Relaxed structures from a DFT study of these cases:
- bis(cyclopentadienyl)ruthenium adsorbed on a full inhibitor layer of trimethoxy(propyl)silane (bound by Si(nPr)(OMe)3 → SiC5H13O2* + CH3O*; 1.7 per nm²) on bare TiN(100)
- the reaction RuCp2 → C10H9Ru* + H* (by C-H scission, with the H going to the surface's N; RuCp2 = bis(cyclopentadienyl)ruthenium) at a full inhibitor layer of trimethoxy(propyl)silane (bound by Si(nPr)(OMe)3 → SiC5H13O2* + CH3O*; 1.7 per nm²) on bare TiN(100)
- the reaction RuCp2 → C10H9Ru* + H* (by C-H scission, on the surface's metal atoms; RuCp2 = bis(cyclopentadienyl)ruthenium) at a full inhibitor layer of trimethoxy(propyl)silane (bound by Si(nPr)(OMe)3 → SiC5H13O2* + CH3O*; 1.7 per nm²) on bare TiN(100)
- bis(cyclopentadienyl)ruthenium adsorbed on a full inhibitor layer of trimethoxy(propyl)silane (bound by Si(nPr)(OMe)3 → SiC5H13O2* + CH3O*; 1.7 per nm²), less one molecule per cell, on bare TiN(100)
- the reaction RuCp2 → C10H9Ru* + H* (by C-H scission, on the surface's metal atoms; RuCp2 = bis(cyclopentadienyl)ruthenium) at a full inhibitor layer of trimethoxy(propyl)silane (bound by Si(nPr)(OMe)3 → SiC5H13O2* + CH3O*; 1.7 per nm²), less one molecule per cell, on bare TiN(100)
- the reaction RuCp2 → C10H9Ru* + H* (by C-H scission, with the H going to the surface's N; RuCp2 = bis(cyclopentadienyl)ruthenium) at a full inhibitor layer of trimethoxy(propyl)silane (bound by Si(nPr)(OMe)3 → SiC5H13O2* + CH3O*; 1.7 per nm²), less one molecule per cell, on bare TiN(100)
- the reaction [CH3O]* + RuCp2 → C5H5* + [CH3O]Ru(C5H5)* (RuCp2 = bis(cyclopentadienyl)ruthenium) at a full inhibitor layer of trimethoxy(propyl)silane (bound by Si(nPr)(OMe)3 → SiC5H13O2* + CH3O*; 1.7 per nm²), less one molecule per cell, on bare TiN(100)

They can include metastable forms and reference structures, such as a clean host or a free molecule. Learned potentials proposed many of the starting structures, and made any amorphous part.

A slab (C28H58N80O9RuSi3Ti80), relaxed in r2SCAN+rVV10 with the first 80 atoms held:
259
Lattice="13.3585 0 0 0 13.3585 0 0 0 30" pbc="T T F"
N 0 0 6
N 6.679 0 6
Ti 4.676 0.668 6
Ti 11.355 0.668 6
N 2.672 1.336 6
N 9.351 1.336 6
Ti 0.668 2.004 6
Ti 7.347 2.004 6
N 5.343 2.672 6
N 12.023 2.672 6
Ti 3.34 3.34 6
Ti 10.019 3.34 6
N 1.336 4.008 6
N 8.015 4.008 6
Ti 6.011 4.676 6
Ti 12.691 4.676 6
N 4.008 5.343 6
N 10.687 5.343 6
Ti 2.004 6.011 6
Ti 8.683 6.011 6
N 0 6.679 6
N 6.679 6.679 6
Ti 4.676 7.347 6
Ti 11.355 7.347 6
N 2.672 8.015 6
N 9.351 8.015 6
Ti 0.668 8.683 6
Ti 7.347 8.683 6
N 5.343 9.351 6
N 12.023 9.351 6
Ti 3.34 10.019 6
Ti 10.019 10.019 6
N 1.336 10.687 6
N 8.015 10.687 6
Ti 6.011 11.355 6
Ti 12.691 11.355 6
N 4.008 12.023 6
N 10.687 12.023 6
Ti 2.004 12.691 6
Ti 8.683 12.691 6
Ti 0 0 8.112
Ti 6.679 0 8.112
N 4.676 0.668 8.112
N 11.355 0.668 8.112
Ti 2.672 1.336 8.112
Ti 9.351 1.336 8.112
N 0.668 2.004 8.112
N 7.347 2.004 8.112
Ti 5.343 2.672 8.112
Ti 12.023 2.672 8.112
N 3.34 3.34 8.112
N 10.019 3.34 8.112
Ti 1.336 4.008 8.112
Ti 8.015 4.008 8.112
N 6.011 4.676 8.112
N 12.691 4.676 8.112
Ti 4.008 5.343 8.112
Ti 10.687 5.343 8.112
N 2.004 6.011 8.112
N 8.683 6.011 8.112
Ti 0 6.679 8.112
Ti 6.679 6.679 8.112
N 4.676 7.347 8.112
N 11.355 7.347 8.112
Ti 2.672 8.015 8.112
Ti 9.351 8.015 8.112
N 0.668 8.683 8.112
N 7.347 8.683 8.112
Ti 5.343 9.351 8.112
Ti 12.023 9.351 8.112
N 3.34 10.019 8.112
N 10.019 10.019 8.112
Ti 1.336 10.687 8.112
Ti 8.015 10.687 8.112
N 6.011 11.355 8.112
N 12.691 11.355 8.112
Ti 4.008 12.023 8.112
Ti 10.687 12.023 8.112
N 2.004 12.691 8.112
N 8.683 12.691 8.112
N 6.679 0.006 10.233
Ti 11.352 0.646 10.214
Ti 4.658 0.693 10.226
N 9.345 1.333 10.238
Ti 0.693 1.987 10.201
Ti 7.339 1.997 10.161
N 5.348 2.673 10.249
N 12.035 2.663 10.239
Ti 3.349 3.331 10.213
Ti 10.019 3.333 10.226
N 1.338 4.008 10.23
N 8.002 3.997 10.241
Ti 5.978 4.668 10.209
Ti 12.693 4.687 10.223
N 10.692 5.346 10.232
Ti 2.024 6.027 10.24
Ti 8.69 6.001 10.22
N 0.008 6.672 10.233
N 6.673 6.678 10.228
Ti 11.368 7.35 10.196
Ti 4.656 7.353 10.218
N 9.353 8.015 10.234
Ti 0.663 8.668 10.247
Ti 7.331 8.697 10.228
N 12.024 9.348 10.245
N 5.335 9.356 10.242
Ti 3.342 10.005 10.151
Ti 10.04 10.028 10.208
N 1.34 10.69 10.249
N 8.021 10.688 10.218
Ti 6.011 11.365 10.232
N 4.001 12.02 10.237
Ti 2.006 12.715 10.212
Ti 8.696 12.686 10.212
N 13.356 13.355 10.242
N 2.67 1.34 10.264
N 4.006 5.345 10.26
N 2.671 8.026 10.253
Ti 12.673 11.348 10.254
N 10.686 12.022 10.269
Ti 9.439 1.32 12.219
Ti 12.04 2.673 12.227
Ti 1.359 4.002 12.22
Ti 8.041 4.085 12.222
Ti 10.658 5.241 12.213
Ti 6.665 6.657 12.21
Ti 9.243 8.017 12.212
Ti 1.27 10.717 12.227
Ti 8.043 10.704 12.221
Ti 4.008 12.112 12.209
Ti 13.337 0 12.259
N 4.671 0.671 12.341
N 0.655 2.004 12.316
Ti 5.225 2.722 12.288
N 3.341 3.348 12.306
N 6.031 4.671 12.315
Ti 0.093 6.625 12.271
N 4.683 7.371 12.311
Ti 2.633 7.916 12.304
Ti 5.482 9.352 12.29
Ti 12.045 9.463 12.293
N 10.025 9.994 12.293
N 8.675 12.71 12.312
Ti 6.668 13.24 12.265
N 11.347 0.673 12.356
N 10.026 3.326 12.401
N 12.689 4.653 12.366
N 2.008 5.992 12.407
N 8.678 6.002 12.401
N 0.66 8.688 12.362
N 7.357 8.678 12.405
N 6.01 11.359 12.371
N 12.693 11.365 12.433
Ti 10.658 12.019 12.427
N 1.999 12.693 12.363
Ti 2.635 1.313 12.519
Ti 4.021 5.378 12.474
N 7.422 2.029 12.746
N 11.295 7.305 12.659
N 3.303 10.096 12.763
H 8.94 10.304 14.175
Si 11.644 7.412 14.313
O 2.622 1.572 14.38
Si 7.065 1.787 14.382
O 4.223 5.451 14.382
Si 3.503 9.779 14.413
O 6.658 0.157 14.458
H 2.456 3.623 14.54
O 13.139 6.696 14.542
O 11.887 9.048 14.522
O 5.15 9.521 14.517
O 5.665 2.648 14.596
H 5.691 6.882 14.609
O 2.743 8.312 14.586
O 10.245 11.878 14.573
H 12.681 12.751 14.592
H 8.167 11.857 14.711
H 10.973 1.483 14.812
H 0.936 2.684 14.798
C 9.034 11.196 14.823
H 8.592 7.472 14.902
H 4.661 0.163 15.029
C 2.022 2.692 14.953
H 6.193 5.205 14.954
C 5.352 5.914 15.029
H 5.507 11.948 15.042
H 12.67 4.725 15.073
H 1.018 5.194 15.167
H 6.9 8.711 15.157
H 0.448 9.372 15.193
H 9.713 3.519 15.337
C 13.357 5.529 15.346
H 3.025 12.003 15.315
C 5.599 13.01 15.267
C 12.669 0.132 15.392
H 10.255 5.72 15.436
C 11.768 1.248 15.508
C 12.779 9.568 15.507
H 8.146 4.235 15.64
H 2.766 6.52 15.563
C 10.496 6.773 15.626
C 6.078 9.295 15.567
H 12.59 10.639 15.602
H 4.332 3.716 15.706
C 2.917 10.985 15.714
H 8.986 1.286 15.814
C 8.208 2.063 15.81
C 2.596 7.569 15.797
C 9.216 7.592 15.799
H 9.01 10.778 15.829
H 1.832 10.855 15.816
C 5.025 2.894 15.854
H 9.475 8.653 15.852
H 6.476 10.244 15.936
H 2.183 2.719 16.036
C 8.833 3.45 15.987
H 5.163 6.089 16.101
H 4.477 2.01 16.181
H 1.593 7.724 16.199
C 0.35 0.338 16.341
H 5.839 13.142 16.328
H 13.239 5.776 16.404
H 5.617 8.747 16.391
C 12.288 2.105 16.506
H 3.333 7.889 16.539
H 12.594 9.093 16.477
Ru 10.894 12.578 16.501
H 1.182 13.031 16.498
H 5.773 3.173 16.601
H 11.061 6.778 16.57
H 7.589 1.825 16.69
H 11.837 3.03 16.84
H 7.973 6.206 16.925
C 0.103 1.531 17.02
C 8.415 7.198 17.036
H 4.653 11.017 17.012
C 3.571 10.899 17.104
H 7.607 7.903 17.236
C 9.22 3.721 17.436
H 3.414 9.902 17.529
H 9.744 4.671 17.552
H 10.183 10.004 17.646
H 8.289 11.947 17.658
H 3.204 12.954 17.693
H 0.698 1.931 17.831
H 9.873 2.932 17.809
H 9.057 7.179 17.921
C 10.335 11.049 17.88
C 9.337 12.069 17.892
H 8.33 3.753 18.073
C 3.048 11.944 18.081
C 11.59 11.66 18.249
H 9.491 0.902 18.339
H 12.541 11.152 18.329
H 1.975 11.826 18.253
C 9.981 13.303 18.255
C 11.357 13.041 18.531
H 12.106 0.415 18.785
H 3.554 11.868 19.046

A slab (C22H42N80O6RuSi2Ti80), relaxed in r2SCAN+rVV10 with the first 80 atoms held:
233
Lattice="13.3585 0 0 0 13.3585 0 0 0 27.5" pbc="T T F"
N 0 0 6
N 6.679 0 6
Ti 4.676 0.668 6
Ti 11.355 0.668 6
N 2.672 1.336 6
N 9.351 1.336 6
Ti 0.668 2.004 6
Ti 7.347 2.004 6
N 5.343 2.672 6
N 12.023 2.672 6
Ti 3.34 3.34 6
Ti 10.019 3.34 6
N 1.336 4.008 6
N 8.015 4.008 6
Ti 6.011 4.676 6
Ti 12.691 4.676 6
N 4.008 5.343 6
N 10.687 5.343 6
Ti 2.004 6.011 6
Ti 8.683 6.011 6
N 0 6.679 6
N 6.679 6.679 6
Ti 4.676 7.347 6
Ti 11.355 7.347 6
N 2.672 8.015 6
N 9.351 8.015 6
Ti 0.668 8.683 6
Ti 7.347 8.683 6
N 5.343 9.351 6
N 12.023 9.351 6
Ti 3.34 10.019 6
Ti 10.019 10.019 6
N 1.336 10.687 6
N 8.015 10.687 6
Ti 6.011 11.355 6
Ti 12.691 11.355 6
N 4.008 12.023 6
N 10.687 12.023 6
Ti 2.004 12.691 6
Ti 8.683 12.691 6
Ti 0 0 8.112
Ti 6.679 0 8.112
N 4.676 0.668 8.112
N 11.355 0.668 8.112
Ti 2.672 1.336 8.112
Ti 9.351 1.336 8.112
N 0.668 2.004 8.112
N 7.347 2.004 8.112
Ti 5.343 2.672 8.112
Ti 12.023 2.672 8.112
N 3.34 3.34 8.112
N 10.019 3.34 8.112
Ti 1.336 4.008 8.112
Ti 8.015 4.008 8.112
N 6.011 4.676 8.112
N 12.691 4.676 8.112
Ti 4.008 5.343 8.112
Ti 10.687 5.343 8.112
N 2.004 6.011 8.112
N 8.683 6.011 8.112
Ti 0 6.679 8.112
Ti 6.679 6.679 8.112
N 4.676 7.347 8.112
N 11.355 7.347 8.112
Ti 2.672 8.015 8.112
Ti 9.351 8.015 8.112
N 0.668 8.683 8.112
N 7.347 8.683 8.112
Ti 5.343 9.351 8.112
Ti 12.023 9.351 8.112
N 3.34 10.019 8.112
N 10.019 10.019 8.112
Ti 1.336 10.687 8.112
Ti 8.015 10.687 8.112
N 6.011 11.355 8.112
N 12.691 11.355 8.112
Ti 4.008 12.023 8.112
Ti 10.687 12.023 8.112
N 2.004 12.691 8.112
N 8.683 12.691 8.112
N 6.686 0.004 10.245
Ti 11.344 0.638 10.205
Ti 4.687 0.677 10.238
N 2.67 1.34 10.238
N 9.344 1.336 10.236
Ti 0.664 2.003 10.203
Ti 7.333 1.997 10.195
N 5.344 2.671 10.242
N 12.027 2.669 10.234
Ti 10.02 3.335 10.228
Ti 3.36 3.357 10.222
N 1.338 4.005 10.234
N 8.004 4 10.241
Ti 5.98 4.669 10.22
Ti 12.695 4.704 10.222
N 10.69 5.35 10.236
Ti 2.017 6.009 10.215
Ti 8.685 6.01 10.232
N 0.007 6.68 10.236
N 6.677 6.677 10.232
Ti 4.67 7.318 10.199
Ti 11.36 7.355 10.199
N 2.672 8.016 10.229
N 9.358 8.022 10.242
Ti 0.644 8.673 10.243
Ti 7.352 8.683 10.215
N 5.346 9.346 10.229
Ti 3.345 10.013 10.204
Ti 10.047 10.036 10.226
N 1.331 10.683 10.236
N 8.018 10.686 10.239
Ti 6.011 11.378 10.231
Ti 12.665 11.35 10.228
N 4.004 12.023 10.231
Ti 2.002 12.686 10.21
Ti 8.691 12.692 10.226
N 0 13.357 10.229
N 4.004 5.343 10.264
N 12.021 9.35 10.252
N 10.682 12.023 10.271
Ti 2.648 1.305 12.22
Ti 9.446 1.327 12.221
Ti 12.048 2.688 12.215
Ti 1.353 3.979 12.22
Ti 8.041 4.093 12.22
Ti 10.659 5.253 12.22
Ti 6.656 6.672 12.22
Ti 2.694 8.031 12.214
Ti 9.248 8.025 12.233
Ti 5.357 9.369 12.214
Ti 1.37 10.681 12.217
Ti 8.037 10.682 12.223
Ti 3.984 12.011 12.22
Ti 13.342 13.35 12.219
N 11.364 0.688 12.338
Ti 5.215 2.734 12.286
N 6.019 4.682 12.335
Ti 0.128 6.63 12.271
N 4.68 7.368 12.328
Ti 12.048 9.487 12.3
Ti 6.63 13.225 12.285
N 4.66 0.659 12.366
N 0.666 1.997 12.384
N 3.315 3.328 12.375
N 10.024 3.333 12.403
N 12.696 4.667 12.378
N 2.011 6.014 12.372
N 8.676 6.013 12.405
N 0.68 8.693 12.367
N 7.337 8.682 12.397
N 3.342 10.014 12.371
N 10.007 10.013 12.362
N 6.001 11.334 12.406
N 12.711 11.367 12.372
N 2.001 12.687 12.379
N 8.673 12.696 12.356
Ti 3.985 5.383 12.518
Ti 10.655 12.032 12.53
N 7.383 2.027 12.68
N 11.314 7.315 12.684
Si 7.037 1.845 14.33
Si 11.694 7.422 14.329
O 4.093 5.463 14.412
O 10.789 12.173 14.428
O 5.57 2.611 14.477
O 13.218 6.756 14.511
O 11.92 9.056 14.547
O 6.744 0.216 14.558
H 9.871 1.356 14.721
H 5.717 6.706 14.748
H 8.717 7.541 14.7
H 11.955 0.477 14.827
H 2.385 8.569 14.824
H 5.04 9.194 14.829
H 1.741 12.221 14.825
H 12.788 12.276 14.944
H 4.386 12.714 14.996
H 13.216 4.77 15.125
H 8.418 12.439 15.071
C 11.823 12.781 15.121
H 10.898 3.52 15.218
H 8.397 3.595 15.187
H 5.936 5.006 15.22
C 5.197 5.82 15.167
H 3.953 1.644 15.334
H 1.409 5.65 15.25
H 0.278 9.903 15.342
C 0.327 5.724 15.382
H 10.316 5.703 15.39
H 6.81 11.734 15.438
C 7.406 12.649 15.43
C 4.587 2.514 15.51
C 8.241 2.566 15.549
H 3.996 3.429 15.474
C 10.523 6.759 15.609
C 9.6 1.861 15.662
C 9.201 7.531 15.687
C 3.025 8.692 15.688
C 4.412 9.03 15.693
C 12.641 9.58 15.659
C 2.308 12.274 15.743
C 3.711 12.535 15.824
H 9.396 8.578 15.94
C 10.725 2.814 16.037
H 12.085 10.425 16.06
H 11.66 2.285 16.228
H 4.904 6.094 16.192
H 11.639 12.766 16.208
H 9.532 1.047 16.389
H 8.009 5.876 16.41
H 0.1 5.976 16.421
H 12.757 8.818 16.437
H 7.447 13.056 16.444
H 5.072 2.412 16.485
H 7.783 2.684 16.539
H 11.012 6.76 16.593
C 8.225 6.913 16.68
H 7.275 7.451 16.699
Ru 3.316 10.594 16.718
H 10.47 3.392 16.93
C 2.604 8.553 17.045
C 4.849 9.095 17.052
C 1.806 12.135 17.073
C 4.073 12.569 17.207
H 0.779 11.939 17.343
H 1.609 8.297 17.377
H 5.849 9.328 17.386
H 5.061 12.753 17.6
H 8.641 6.915 17.691
C 3.729 8.803 17.889
C 2.895 12.321 17.979
H 3.734 8.772 18.968
H 2.839 12.284 19.056

A slab (C22H42N80O6RuSi2Ti80), relaxed in r2SCAN+rVV10 with the first 80 atoms held:
233
Lattice="13.3585 0 0 0 13.3585 0 0 0 27.5" pbc="T T F"
N 0 0 6
N 6.679 0 6
Ti 4.676 0.668 6
Ti 11.355 0.668 6
N 2.672 1.336 6
N 9.351 1.336 6
Ti 0.668 2.004 6
Ti 7.347 2.004 6
N 5.343 2.672 6
N 12.023 2.672 6
Ti 3.34 3.34 6
Ti 10.019 3.34 6
N 1.336 4.008 6
N 8.015 4.008 6
Ti 6.011 4.676 6
Ti 12.691 4.676 6
N 4.008 5.343 6
N 10.687 5.343 6
Ti 2.004 6.011 6
Ti 8.683 6.011 6
N 0 6.679 6
N 6.679 6.679 6
Ti 4.676 7.347 6
Ti 11.355 7.347 6
N 2.672 8.015 6
N 9.351 8.015 6
Ti 0.668 8.683 6
Ti 7.347 8.683 6
N 5.343 9.351 6
N 12.023 9.351 6
Ti 3.34 10.019 6
Ti 10.019 10.019 6
N 1.336 10.687 6
N 8.015 10.687 6
Ti 6.011 11.355 6
Ti 12.691 11.355 6
N 4.008 12.023 6
N 10.687 12.023 6
Ti 2.004 12.691 6
Ti 8.683 12.691 6
Ti 0 0 8.112
Ti 6.679 0 8.112
N 4.676 0.668 8.112
N 11.355 0.668 8.112
Ti 2.672 1.336 8.112
Ti 9.351 1.336 8.112
N 0.668 2.004 8.112
N 7.347 2.004 8.112
Ti 5.343 2.672 8.112
Ti 12.023 2.672 8.112
N 3.34 3.34 8.112
N 10.019 3.34 8.112
Ti 1.336 4.008 8.112
Ti 8.015 4.008 8.112
N 6.011 4.676 8.112
N 12.691 4.676 8.112
Ti 4.008 5.343 8.112
Ti 10.687 5.343 8.112
N 2.004 6.011 8.112
N 8.683 6.011 8.112
Ti 0 6.679 8.112
Ti 6.679 6.679 8.112
N 4.676 7.347 8.112
N 11.355 7.347 8.112
Ti 2.672 8.015 8.112
Ti 9.351 8.015 8.112
N 0.668 8.683 8.112
N 7.347 8.683 8.112
Ti 5.343 9.351 8.112
Ti 12.023 9.351 8.112
N 3.34 10.019 8.112
N 10.019 10.019 8.112
Ti 1.336 10.687 8.112
Ti 8.015 10.687 8.112
N 6.011 11.355 8.112
N 12.691 11.355 8.112
Ti 4.008 12.023 8.112
Ti 10.687 12.023 8.112
N 2.004 12.691 8.112
N 8.683 12.691 8.112
N 0.002 -0.001 10.231
N 6.685 0.001 10.239
Ti 11.347 0.636 10.21
Ti 4.686 0.679 10.241
N 2.672 1.343 10.241
N 9.347 1.335 10.239
Ti 0.666 2.007 10.206
Ti 7.334 1.995 10.2
N 12.027 2.668 10.234
Ti 10.022 3.338 10.227
Ti 3.362 3.358 10.232
N 1.34 4.008 10.231
N 8.004 3.998 10.244
Ti 5.981 4.666 10.222
Ti 12.694 4.701 10.225
N 10.689 5.351 10.238
Ti 2.017 6.01 10.215
Ti 8.683 6.007 10.231
N 0.006 6.68 10.239
N 6.674 6.675 10.233
Ti 4.667 7.315 10.205
Ti 11.358 7.356 10.199
N 2.671 8.016 10.233
N 9.357 8.022 10.241
Ti 0.647 8.673 10.237
Ti 7.35 8.682 10.213
N 5.344 9.345 10.236
N 12.021 9.351 10.24
Ti 3.345 10.012 10.208
Ti 10.045 10.04 10.223
N 1.332 10.684 10.233
N 8.017 10.684 10.234
Ti 6.01 11.376 10.228
Ti 12.666 11.351 10.225
N 4.004 12.023 10.231
Ti 2.006 12.69 10.211
Ti 8.692 12.688 10.222
N 5.346 2.67 10.26
N 4.004 5.341 10.266
N 10.684 12.023 10.268
Ti 2.65 1.307 12.23
Ti 9.453 1.32 12.218
Ti 12.047 2.691 12.215
Ti 1.35 3.984 12.218
Ti 8.043 4.093 12.226
Ti 10.662 5.257 12.224
Ti 6.653 6.667 12.217
Ti 2.687 8.036 12.221
Ti 9.245 8.025 12.229
Ti 5.357 9.364 12.224
Ti 1.371 10.685 12.211
Ti 8.037 10.681 12.218
Ti 3.984 12.012 12.221
Ti 13.344 13.348 12.22
Ti 5.222 2.737 12.312
N 6.018 4.683 12.346
Ti 0.116 6.627 12.274
N 4.679 7.365 12.338
Ti 12.054 9.493 12.284
N 8.672 12.694 12.337
Ti 6.624 13.219 12.277
N 4.662 0.661 12.366
N 11.369 0.683 12.36
N 0.668 1.998 12.368
N 3.318 3.331 12.393
N 10.027 3.332 12.405
N 12.696 4.668 12.38
N 2.003 6.022 12.355
N 8.675 6.013 12.398
N 0.679 8.693 12.351
N 7.336 8.68 12.395
N 3.341 10.016 12.387
N 10.006 10.011 12.356
N 6.001 11.33 12.396
N 12.714 11.371 12.373
N 2.003 12.688 12.373
Ti 3.986 5.381 12.516
Ti 10.652 12.025 12.528
N 7.404 2.015 12.675
N 11.302 7.328 12.695
Si 7.116 1.772 14.329
Si 11.699 7.504 14.333
O 3.92 5.503 14.417
O 10.688 12.091 14.425
O 6.719 0.152 14.497
O 5.722 2.636 14.541
O 13.187 6.768 14.535
O 12.018 9.132 14.475
H 8.647 7.38 14.685
H 13.276 1.829 14.793
H 2.759 7.177 14.82
H 1.599 11.999 14.804
H 3.992 13.224 14.945
H 2.275 3.122 14.968
H 9.154 4.079 15.018
H 8.399 12.392 15.048
H 12.516 12.868 15.032
H 4.498 7.352 15.143
H 11.143 0.603 15.188
H 12.86 4.812 15.18
H 1.183 5.387 15.181
C 3.663 6.635 15.173
H 0.58 9.357 15.224
H 9.643 9.657 15.195
H 6.805 11.592 15.178
H 12.855 10.779 15.318
C 7.349 12.525 15.328
C 11.433 12.899 15.262
C 0.15 5.666 15.387
C 12.918 9.699 15.421
H 9.284 1.649 15.467
H 10.448 5.858 15.569
C 0.412 2.102 15.712
C 8.346 2.186 15.66
H 4.551 3.859 15.671
C 10.531 6.947 15.661
C 9.13 7.577 15.653
C 2.115 12.254 15.718
C 1.668 2.78 15.797
C 5.051 2.897 15.777
C 3.381 12.913 15.784
C 8.63 3.673 15.894
C 9.108 9.073 15.948
H 4.323 2.109 15.976
H 7.69 4.231 15.969
H 8.077 9.434 15.986
H 3.477 6.373 16.226
H 11.32 12.59 16.313
H 0.058 5.959 16.436
H 8.504 7.052 16.384
H 12.626 9.414 16.437
H 7.27 12.817 16.378
H 7.958 1.745 16.589
H 5.777 2.94 16.595
H 11.01 7.119 16.635
Ru 1.853 0.813 16.726
H 9.57 9.285 16.918
C 13.313 1.845 17.04
H 10.456 3.439 17.046
C 1.661 12.026 17.052
C 1.981 2.947 17.182
C 9.465 3.892 17.151
C 3.706 13.094 17.164
H 12.397 1.343 17.309
H 0.735 11.55 17.337
H 9.601 4.951 17.375
H 4.602 0.199 17.549
H 2.858 3.435 17.579
C 0.926 2.367 17.95
C 2.644 12.547 17.948
H 8.982 3.43 18.016
H 0.868 2.335 19.027
H 2.598 12.524 19.026
